Relaxed crystal structures

Ba3Ag8 (Immm), relaxed in r2SCAN:
{"group": "Immm", "cell": {"a": 4.526, "b": 4.759, "c": 28.366}, "sites": [["Ba", "2a", 0, 0, 0], ["Ba", "4j", 0.5, 0, 0.3495], ["Ag", "4i", 0, 0, 0.252], ["Ag", "4i", 0, 0, 0.451], ["Ag", "4j", 0.5, 0, 0.099], ["Ag", "4j", 0.5, 0, 0.196]]}

Ag2Al (Cmcm), relaxed in r2SCAN:
{"group": "Cmcm", "cell": {"a": 8.833, "b": 4.859, "c": 4.59}, "sites": [["Al", "4c", 0, 0.3184, 0.25], ["Ag", "8g", 0.3398, 0.3116, 0.25]]}

IrPt12Ag13 (R-3), relaxed in r2SCAN:
{"group": "R-3", "cell": {"a": 10.044, "c": 14.258}, "sites": [["Ir", "3a", 0, 0, 0], ["Pt", "18f", 0.3036, 0.0753, 0.0002], ["Pt", "18f", 0.6164, 0.1542, -0.0008], ["Ag", "3b", 0, 0, 0.5], ["Ag", "18f", 0.3077, 0.0764, 0.501], ["Ag", "18f", 0.6158, 0.1545, 0.501]]}

Pt13Ag13B (R3), relaxed in r2SCAN:
{"group": "R3", "cell": {"a": 10.2, "c": 14.273}, "sites": [["B", "3a", 0, 0, 0.2856], ["Pt", "3a", 0, 0, -0.0017], ["Pt", "9b", 0.3059, 0.0814, -0.0003], ["Pt", "9b", 0.6963, 0.9243, 0.0003], ["Pt", "9b", 0.621, 0.1593, -0.0005], ["Pt", "9b", 0.3918, 0.8691, 0.0029], ["Ag", "3a", 0, 0, 0.4968], ["Ag", "9b", 0.306, 0.0758, 0.5003], ["Ag", "9b", 0.6906, 0.9246, 0.5008], ["Ag", "9b", 0.6143, 0.1526, 0.4983], ["Ag", "9b", 0.3825, 0.8456, 0.4995]]}
